Relaxed structures from a DFT study of trimethyl(pyrrolidino)silane adsorbed on bare Ru(0001)

They can include metastable forms and reference structures, such as a clean host or a free molecule. Learned potentials proposed many of the starting structures, and made any amorphous part.

A slab (C7H17NRu64Si), relaxed in r2SCAN+rVV10 with the first 32 atoms held:
90
Lattice="10.788 0 0 -5.394 9.3427 0 0 0 30" pbc="T T F"
Ru 0 1.557 5
Ru 2.697 1.557 5
Ru 5.394 1.557 5
Ru 8.091 1.557 5
Ru -1.349 3.893 5
Ru 1.349 3.893 5
Ru 4.045 3.893 5
Ru 6.743 3.893 5
Ru -2.697 6.229 5
Ru 0 6.229 5
Ru 2.697 6.229 5
Ru 5.394 6.229 5
Ru -4.045 8.564 5
Ru -1.349 8.564 5
Ru 1.349 8.564 5
Ru 4.045 8.564 5
Ru 1.349 0.779 7.126
Ru 4.045 0.779 7.126
Ru 6.743 0.779 7.126
Ru 9.44 0.779 7.126
Ru 0 3.114 7.126
Ru 2.697 3.114 7.126
Ru 5.394 3.114 7.126
Ru 8.091 3.114 7.126
Ru -1.349 5.45 7.126
Ru 1.349 5.45 7.126
Ru 4.045 5.45 7.126
Ru 6.743 5.45 7.126
Ru -2.697 7.786 7.126
Ru 0 7.786 7.126
Ru 2.697 7.786 7.126
Ru 5.394 7.786 7.126
Ru 5.4 1.549 9.243
Ru 8.103 1.548 9.248
Ru 4.053 3.89 9.246
Ru 6.752 3.887 9.245
Ru 0.009 6.22 9.241
Ru 2.703 6.222 9.238
Ru 5.402 6.219 9.247
Ru -1.342 8.566 9.243
Ru 1.357 8.559 9.243
Ru 4.054 8.56 9.241
Ru 0.019 1.55 9.262
Ru 2.698 1.546 9.258
Ru -1.34 3.89 9.251
Ru 1.357 3.886 9.252
Ru -2.686 6.226 9.251
Ru -4.04 8.573 9.257
Ru 4.081 0.769 11.282
Ru 6.737 0.773 11.297
Ru 9.419 0.774 11.289
Ru -0.01 3.133 11.303
Ru 2.709 3.125 11.308
Ru 5.421 3.117 11.284
Ru 8.084 3.112 11.291
Ru 6.75 5.431 11.291
Ru -1.345 5.454 11.294
Ru 1.354 5.466 11.291
Ru 4.046 5.453 11.286
Ru 5.381 7.748 11.287
Ru -2.684 7.771 11.291
Ru 0.011 7.782 11.292
Ru 2.685 7.775 11.289
Ru 1.339 0.778 11.41
H -2.823 8.331 13.33
H 3.169 3.545 13.391
H 9.879 0.411 13.47
H 5.283 7.434 13.491
H -0.473 3.064 13.586
N 1.219 0.589 13.808
H 3.998 2.148 14.111
C 10.632 0.136 14.228
C -3.236 8.836 14.228
C 3.195 2.87 14.271
H 0.452 4.308 14.427
C 0.118 3.27 14.496
C 5.347 7.988 14.452
Si 1.561 2.111 14.718
H -2.361 9.235 14.748
H -3.645 6.821 14.927
C -4.044 7.832 15.037
H 3.498 3.533 15.091
H 4.543 7.596 15.075
H 10.324 0.631 15.157
H -0.59 3.192 15.326
H -4.042 8.094 16.099
C 1.691 1.676 16.542
H 2.564 1.06 16.768
H 0.808 1.173 16.941
H 1.805 2.611 17.1

A slab (C7H17NRu64Si), relaxed in r2SCAN+rVV10 with the first 32 atoms held:
90
Lattice="10.788 0 0 -5.394 9.3427 0 0 0 30" pbc="T T F"
Ru 0 1.557 5
Ru 2.697 1.557 5
Ru 5.394 1.557 5
Ru 8.091 1.557 5
Ru -1.349 3.893 5
Ru 1.349 3.893 5
Ru 4.045 3.893 5
Ru 6.743 3.893 5
Ru -2.697 6.229 5
Ru 0 6.229 5
Ru 2.697 6.229 5
Ru 5.394 6.229 5
Ru -4.045 8.564 5
Ru -1.349 8.564 5
Ru 1.349 8.564 5
Ru 4.045 8.564 5
Ru 1.349 0.779 7.126
Ru 4.045 0.779 7.126
Ru 6.743 0.779 7.126
Ru 9.44 0.779 7.126
Ru 0 3.114 7.126
Ru 2.697 3.114 7.126
Ru 5.394 3.114 7.126
Ru 8.091 3.114 7.126
Ru -1.349 5.45 7.126
Ru 1.349 5.45 7.126
Ru 4.045 5.45 7.126
Ru 6.743 5.45 7.126
Ru -2.697 7.786 7.126
Ru 0 7.786 7.126
Ru 2.697 7.786 7.126
Ru 5.394 7.786 7.126
Ru 5.402 1.549 9.25
Ru 0.011 1.552 9.245
Ru 2.71 1.553 9.235
Ru 8.101 1.555 9.243
Ru -1.345 3.884 9.242
Ru 1.362 3.888 9.244
Ru -2.698 6.218 9.25
Ru -4.042 8.559 9.238
Ru 1.355 8.559 9.246
Ru 4.059 8.559 9.247
Ru 4.054 3.891 9.251
Ru 6.753 3.899 9.263
Ru 0.011 6.222 9.25
Ru 2.707 6.222 9.251
Ru 5.414 6.217 9.255
Ru -1.339 8.563 9.256
Ru 1.356 0.792 11.29
Ru 4.042 0.763 11.291
Ru 6.757 0.752 11.287
Ru 9.446 0.78 11.299
Ru 0.01 3.102 11.29
Ru 2.673 3.111 11.291
Ru 5.392 3.096 11.324
Ru 8.124 3.082 11.279
Ru -1.32 5.441 11.286
Ru 1.366 5.442 11.296
Ru 4.024 5.468 11.292
Ru -2.683 7.811 11.287
Ru 0.018 7.793 11.295
Ru 2.699 7.788 11.292
Ru 5.375 7.803 11.281
Ru 6.77 5.462 11.406
H 4.694 3.24 13.23
H -1.633 5.344 13.348
H -2.944 7.598 13.326
H 6.421 2.717 13.588
N 7.1 5.669 13.798
H 3.992 6.279 13.791
C 5.506 3.159 14.002
C -3.577 7.114 14.108
H 6.241 7.611 14.084
C -2.342 5.167 14.187
H -2.35 4.086 14.346
H 5.101 2.434 14.715
Si 5.799 4.834 14.752
C 4.277 5.896 14.781
H 3.435 5.301 15.146
H -0.816 6.306 15.211
C -1.852 6.011 15.38
H 4.391 6.758 15.444
C -2.791 7.233 15.411
H -2.249 8.179 15.448
H -1.89 5.45 16.313
H -3.462 7.203 16.271
C 6.32 4.492 16.521
H 7.18 3.822 16.582
H 5.481 3.975 16.998
H 6.53 5.381 17.115

A slab (C7H17NRu64Si), relaxed in r2SCAN+rVV10 with the first 32 atoms held:
90
Lattice="10.788 0 0 -5.394 9.3427 0 0 0 30" pbc="T T F"
Ru 0 1.557 5
Ru 2.697 1.557 5
Ru 5.394 1.557 5
Ru 8.091 1.557 5
Ru -1.349 3.893 5
Ru 1.349 3.893 5
Ru 4.045 3.893 5
Ru 6.743 3.893 5
Ru -2.697 6.229 5
Ru 0 6.229 5
Ru 2.697 6.229 5
Ru 5.394 6.229 5
Ru -4.045 8.564 5
Ru -1.349 8.564 5
Ru 1.349 8.564 5
Ru 4.045 8.564 5
Ru 1.349 0.779 7.126
Ru 4.045 0.779 7.126
Ru 6.743 0.779 7.126
Ru 9.44 0.779 7.126
Ru 0 3.114 7.126
Ru 2.697 3.114 7.126
Ru 5.394 3.114 7.126
Ru 8.091 3.114 7.126
Ru -1.349 5.45 7.126
Ru 1.349 5.45 7.126
Ru 4.045 5.45 7.126
Ru 6.743 5.45 7.126
Ru -2.697 7.786 7.126
Ru 0 7.786 7.126
Ru 2.697 7.786 7.126
Ru 5.394 7.786 7.126
Ru 0.011 1.552 9.245
Ru 2.711 1.553 9.235
Ru 8.101 1.556 9.243
Ru -1.345 3.883 9.241
Ru 1.362 3.888 9.244
Ru -2.698 6.218 9.249
Ru 0.011 6.222 9.25
Ru -4.042 8.559 9.238
Ru 1.355 8.559 9.246
Ru 4.059 8.559 9.247
Ru 5.402 1.549 9.25
Ru 4.054 3.891 9.251
Ru 6.753 3.899 9.263
Ru 2.707 6.222 9.251
Ru 5.414 6.217 9.255
Ru -1.338 8.563 9.256
Ru 1.356 0.791 11.29
Ru 4.043 0.764 11.291
Ru 6.757 0.753 11.287
Ru 9.446 0.78 11.299
Ru 0.011 3.102 11.29
Ru 2.674 3.111 11.291
Ru 5.393 3.097 11.324
Ru 8.123 3.082 11.279
Ru -1.319 5.441 11.285
Ru 1.366 5.442 11.296
Ru 4.025 5.468 11.292
Ru -2.683 7.811 11.287
Ru 0.019 7.793 11.295
Ru 2.7 7.788 11.293
Ru 5.376 7.803 11.282
Ru 6.771 5.463 11.406
H 4.7 3.254 13.242
H -1.623 5.306 13.334
H -2.902 7.587 13.321
H 6.414 2.711 13.614
N 7.12 5.669 13.802
H 4.015 6.298 13.787
C 5.505 3.172 14.02
C -3.53 7.112 14.113
H 6.295 7.624 14.104
C -2.329 5.143 14.178
H 8.434 4.062 14.337
H 5.085 2.463 14.739
Si 5.813 4.85 14.758
C 4.298 5.923 14.78
H 3.453 5.335 15.151
H -0.769 6.246 15.189
C -1.811 5.976 15.366
H 4.417 6.79 15.435
C -2.72 7.219 15.403
H -2.156 8.152 15.423
H -1.855 5.417 16.3
H -3.377 7.212 16.275
C 6.333 4.516 16.53
H 7.186 3.837 16.594
H 5.489 4.013 17.013
H 6.555 5.409 17.115

A slab (C7H17NRu64Si), relaxed in r2SCAN+rVV10 with the first 32 atoms held:
90
Lattice="10.788 0 0 -5.394 9.3427 0 0 0 30" pbc="T T F"
Ru 0 1.557 5
Ru 2.697 1.557 5
Ru 5.394 1.557 5
Ru 8.091 1.557 5
Ru -1.349 3.893 5
Ru 1.349 3.893 5
Ru 4.045 3.893 5
Ru 6.743 3.893 5
Ru -2.697 6.229 5
Ru 0 6.229 5
Ru 2.697 6.229 5
Ru 5.394 6.229 5
Ru -4.045 8.564 5
Ru -1.349 8.564 5
Ru 1.349 8.564 5
Ru 4.045 8.564 5
Ru 1.349 0.779 7.126
Ru 4.045 0.779 7.126
Ru 6.743 0.779 7.126
Ru 9.44 0.779 7.126
Ru 0 3.114 7.126
Ru 2.697 3.114 7.126
Ru 5.394 3.114 7.126
Ru 8.091 3.114 7.126
Ru -1.349 5.45 7.126
Ru 1.349 5.45 7.126
Ru 4.045 5.45 7.126
Ru 6.743 5.45 7.126
Ru -2.697 7.786 7.126
Ru 0 7.786 7.126
Ru 2.697 7.786 7.126
Ru 5.394 7.786 7.126
Ru 5.4 1.55 9.249
Ru 8.104 1.549 9.249
Ru 0.005 1.553 9.246
Ru 2.709 1.554 9.248
Ru -1.338 3.889 9.247
Ru 1.358 3.887 9.243
Ru 6.752 3.89 9.248
Ru -2.69 6.225 9.246
Ru 0.01 6.224 9.244
Ru 2.706 6.226 9.245
Ru 5.403 6.221 9.248
Ru -4.035 8.558 9.25
Ru -1.343 8.558 9.248
Ru 1.357 8.559 9.247
Ru 4.055 8.561 9.248
Ru 4.052 3.89 9.251
Ru 1.354 0.797 11.316
Ru 4.063 0.778 11.296
Ru 6.743 0.779 11.295
Ru 9.431 0.784 11.292
Ru -0.003 3.127 11.291
Ru 2.71 3.128 11.294
Ru 5.398 3.112 11.298
Ru 8.096 3.113 11.297
Ru -1.342 5.449 11.295
Ru 1.351 5.446 11.3
Ru 4.044 5.442 11.297
Ru 6.747 5.43 11.291
Ru -2.676 7.774 11.297
Ru 0.005 7.783 11.296
Ru 2.694 7.781 11.298
Ru 5.392 7.773 11.312
H 1.217 0.984 13.306
H 5.566 7.787 13.383
H -2.968 7.418 13.672
H 2.52 8.877 13.884
H 3.333 0.234 14.134
H 9.175 2.443 14.057
C 1.242 0.8 14.447
C 5.867 7.982 14.472
C -3.391 7.874 14.584
N -5.254 9.328 14.833
C -2.911 9.323 14.775
H 1.209 1.806 14.866
H 5.307 7.238 15.039
C 2.657 8.759 14.967
C 9.156 2.295 15.143
H 2.836 7.698 15.162
H -3.092 7.226 15.409
H 1.71 9.028 15.444
H 8.175 2.624 15.498
Si 9.429 0.507 15.581
H -0.883 2.958 15.583
H 2.77 0.162 15.814
C 9.592 0.317 17.436
H 4.396 8.62 17.71
H -0.376 0.926 17.825
H 8.676 0.625 17.946

A slab (C7H17NRu64Si), relaxed in rev-vdW-DF2 with the first 32 atoms held:
90
Lattice="10.8452 0 0 -5.4226 9.3922 0 0 0 30.159" pbc="T T F"
Ru 0 1.565 5.027
Ru 2.711 1.565 5.027
Ru 5.423 1.565 5.027
Ru 8.134 1.565 5.027
Ru -1.356 3.914 5.027
Ru 1.356 3.914 5.027
Ru 4.066 3.914 5.027
Ru 6.779 3.914 5.027
Ru -2.711 6.262 5.027
Ru 0 6.262 5.027
Ru 2.711 6.262 5.027
Ru 5.423 6.262 5.027
Ru -4.066 8.609 5.027
Ru -1.356 8.609 5.027
Ru 1.356 8.609 5.027
Ru 4.066 8.609 5.027
Ru 1.356 0.783 7.164
Ru 4.066 0.783 7.164
Ru 6.779 0.783 7.164
Ru 9.49 0.783 7.164
Ru 0 3.131 7.164
Ru 2.711 3.131 7.164
Ru 5.423 3.131 7.164
Ru 8.134 3.131 7.164
Ru -1.356 5.479 7.164
Ru 1.356 5.479 7.164
Ru 4.066 5.479 7.164
Ru 6.779 5.479 7.164
Ru -2.711 7.827 7.164
Ru 0 7.827 7.164
Ru 2.711 7.827 7.164
Ru 5.423 7.827 7.164
Ru 0.018 1.558 9.311
Ru 2.71 1.555 9.305
Ru 5.427 1.559 9.291
Ru 8.143 1.558 9.296
Ru -1.349 3.911 9.297
Ru 1.363 3.907 9.296
Ru 4.072 3.91 9.294
Ru 6.786 3.909 9.291
Ru -2.703 6.259 9.297
Ru 0.006 6.255 9.289
Ru 2.716 6.257 9.287
Ru 5.429 6.254 9.293
Ru -4.064 8.619 9.307
Ru -1.351 8.612 9.291
Ru 1.362 8.605 9.291
Ru 4.074 8.606 9.289
Ru 4.097 0.775 11.345
Ru 5.443 3.133 11.346
Ru 4.063 5.477 11.348
Ru 5.407 7.79 11.348
Ru 6.772 0.777 11.358
Ru 9.469 0.782 11.351
Ru 2.717 3.144 11.359
Ru 8.129 3.129 11.354
Ru -0.007 3.151 11.36
Ru -1.352 5.48 11.357
Ru 1.361 5.489 11.354
Ru 6.782 5.464 11.352
Ru -2.7 7.813 11.353
Ru 0.007 7.825 11.355
Ru 2.698 7.819 11.35
Ru 1.348 0.789 11.479
H -2.918 8.316 13.403
H 9.933 0.49 13.542
H 3.338 3.41 13.588
H 5.187 7.529 13.557
H -0.302 3.206 13.738
N 1.223 0.581 13.923
C 10.666 0.177 14.319
H 4.09 1.98 14.334
C -3.31 8.824 14.322
C 3.322 2.755 14.485
C 5.287 8.07 14.533
C 0.249 3.315 14.694
H 0.644 4.343 14.711
Si 1.635 2.07 14.892
H -2.412 9.173 14.853
H -3.812 6.801 14.969
C -4.164 7.834 15.109
H 10.355 0.687 15.249
H 4.46 7.705 15.16
H 3.644 3.397 15.324
H -0.5 3.219 15.497
H -4.145 8.065 16.187
C 1.711 1.565 16.712
H 2.551 0.888 16.929
H 0.787 1.095 17.08
H 1.869 2.479 17.306

A slab (C7H17NRu64Si), relaxed in vdW-DF2 with the first 32 atoms held:
90
Lattice="11.1785 0 0 -5.5893 9.6809 0 0 0 31.086" pbc="T T F"
Ru 0 1.613 5.181
Ru 2.795 1.613 5.181
Ru 5.589 1.613 5.181
Ru 8.384 1.613 5.181
Ru -1.398 4.034 5.181
Ru 1.398 4.034 5.181
Ru 4.191 4.034 5.181
Ru 6.987 4.034 5.181
Ru -2.795 6.455 5.181
Ru 0 6.455 5.181
Ru 2.795 6.455 5.181
Ru 5.589 6.455 5.181
Ru -4.191 8.874 5.181
Ru -1.398 8.874 5.181
Ru 1.398 8.874 5.181
Ru 4.191 8.874 5.181
Ru 1.398 0.807 7.384
Ru 4.191 0.807 7.384
Ru 6.987 0.807 7.384
Ru 9.782 0.807 7.384
Ru 0 3.227 7.384
Ru 2.795 3.227 7.384
Ru 5.589 3.227 7.384
Ru 8.384 3.227 7.384
Ru -1.398 5.647 7.384
Ru 1.398 5.647 7.384
Ru 4.191 5.647 7.384
Ru 6.987 5.647 7.384
Ru -2.795 8.068 7.384
Ru 0 8.068 7.384
Ru 2.795 8.068 7.384
Ru 5.589 8.068 7.384
Ru 0.01 1.607 9.587
Ru 2.797 1.606 9.584
Ru 5.595 1.609 9.578
Ru 8.393 1.608 9.58
Ru -1.391 4.031 9.582
Ru 1.403 4.029 9.579
Ru 4.197 4.03 9.579
Ru 6.993 4.031 9.579
Ru 0.005 6.449 9.578
Ru 5.596 6.448 9.578
Ru -2.788 6.453 9.582
Ru 2.8 6.451 9.576
Ru -4.186 8.876 9.59
Ru -1.393 8.872 9.581
Ru 1.403 8.87 9.58
Ru 4.197 8.872 9.579
Ru 1.396 0.811 11.739
Ru 4.207 0.803 11.698
Ru 6.987 0.803 11.705
Ru 9.774 0.808 11.705
Ru -0.003 3.234 11.706
Ru 2.799 3.234 11.7
Ru 5.597 3.23 11.701
Ru 8.385 3.225 11.704
Ru -1.395 5.646 11.706
Ru 1.402 5.65 11.704
Ru 4.189 5.639 11.7
Ru 6.99 5.637 11.702
Ru -2.785 8.063 11.712
Ru 0.004 8.065 11.705
Ru 2.788 8.065 11.702
Ru 5.58 8.05 11.7
H 5.384 7.794 14.209
H -3.051 8.602 14.207
H 3.554 2.758 14.411
H 10.41 0.433 14.498
H 0.456 3.459 14.538
N 1.302 0.434 15.098
C 5.477 8.147 15.248
C -3.415 8.9 15.208
C 11.046 0.006 15.284
C 3.527 2.427 15.454
H 7.205 6.79 15.488
H 4.257 1.618 15.557
C 0.528 3.259 15.612
H 4.653 7.704 15.81
C -4.305 7.785 15.793
H -2.524 9.095 15.812
Si 1.792 1.906 15.976
H -0.473 2.997 15.968
H 3.871 3.263 16.073
H 0.819 4.195 16.1
H 10.649 0.355 16.247
H -4.301 7.828 16.887
C 1.809 1.553 17.846
H 2.534 0.775 18.102
H 0.83 1.23 18.21
H 2.085 2.453 18.405

The free adsorbate (C7H17NSi), relaxed in rev-vdW-DF2:
26
C7H17NSi
Si 0.287 1.233 0.17
C 1.881 1.72 -0.695
H 1.769 1.676 -1.789
H 2.175 2.746 -0.425
H 2.712 1.056 -0.415
C -1.127 2.363 -0.329
H -1.33 2.3 -1.408
H -2.056 2.113 0.206
H -0.884 3.41 -0.092
C 0.547 1.366 2.034
H 0.807 2.393 2.334
H -0.362 1.078 2.584
H 1.363 0.708 2.372
C 0.068 -2.761 -0.163
C -1.301 -2.378 -0.732
C -1.468 -0.947 -0.22
N -0.116 -0.384 -0.314
C 0.883 -1.468 -0.323
H -0.034 -3.012 0.905
H 0.532 -3.619 -0.668
H -1.269 -2.378 -1.834
H -2.111 -3.046 -0.41
H -2.183 -0.364 -0.822
H -1.854 -0.968 0.823
H 1.627 -1.364 0.489
H 1.446 -1.474 -1.276
